Relaxed crystal structures

Co2Ni5 (C2/c), relaxed in r2SCAN:
{"group": "C2/c", "cell": {"a": 10.898, "b": 4.296, "c": 6.332, "beta": 93.09}, "sites": [["Co", "8f", 0.0707, 0.161, 0.1068], ["Ni", "4e", 0, 0.6614, 0.25], ["Ni", "8f", 0.1415, 0.337, 0.4649], ["Ni", "8f", 0.2142, 0.1643, 0.8217]]}

Co2Ni5 (C2/m), relaxed in r2SCAN:
{"group": "C2/m", "cell": {"a": 7.734, "b": 3.523, "c": 5.49, "beta": 98.36}, "sites": [["Ni", "2a", 0, 0, 0], ["Ni", "4i", 0.1416, 0, 0.4262], ["Ni", "4i", 0.7149, 0, 0.1414], ["Co", "4i", 0.4286, 0, 0.2901]]}

Ni5B2 (C2/c), relaxed in r2SCAN:
{"group": "C2/c", "cell": {"a": 11.206, "b": 4.471, "c": 5.102, "beta": 97.51}, "sites": [["Ni", "4e", 0, 0.0839, 0.25], ["Ni", "8f", 0.0929, 0.3889, 0.9268], ["Ni", "8f", 0.2184, 0.0798, 0.3144], ["B", "8f", 0.1119, 0.2035, 0.5802]]}

Ni5Pt2 (C2/m), relaxed in r2SCAN:
{"group": "C2/m", "cell": {"a": 8.062, "b": 3.677, "c": 5.762, "beta": 98.7}, "sites": [["Ni", "2a", 0, 0, 0], ["Ni", "4i", 0.1366, 0, 0.4285], ["Ni", "4i", 0.4279, 0, 0.298], ["Pt", "4i", 0.2893, 0, 0.8452]]}

Ni5Pt2 (P4/mmm), relaxed in r2SCAN:
{"group": "P4/mmm", "cell": {"a": 3.664, "c": 25.248}, "sites": [["Pt", "1a", 0, 0, 0], ["Pt", "1c", 0.5, 0.5, 0], ["Ni", "4i", 0, 0.5, 0.0746], ["Pt", "2g", 0, 0, 0.1454], ["Ni", "2h", 0.5, 0.5, 0.1455], ["Ni", "4i", 0, 0.5, 0.2164], ["Pt", "2g", 0, 0, 0.2872], ["Ni", "2h", 0.5, 0.5, 0.2873], ["Ni", "4i", 0, 0.5, 0.3582], ["Pt", "2g", 0, 0, 0.4291], ["Ni", "2h", 0.5, 0.5, 0.4291], ["Ni", "2e", 0, 0.5, 0.5]]}
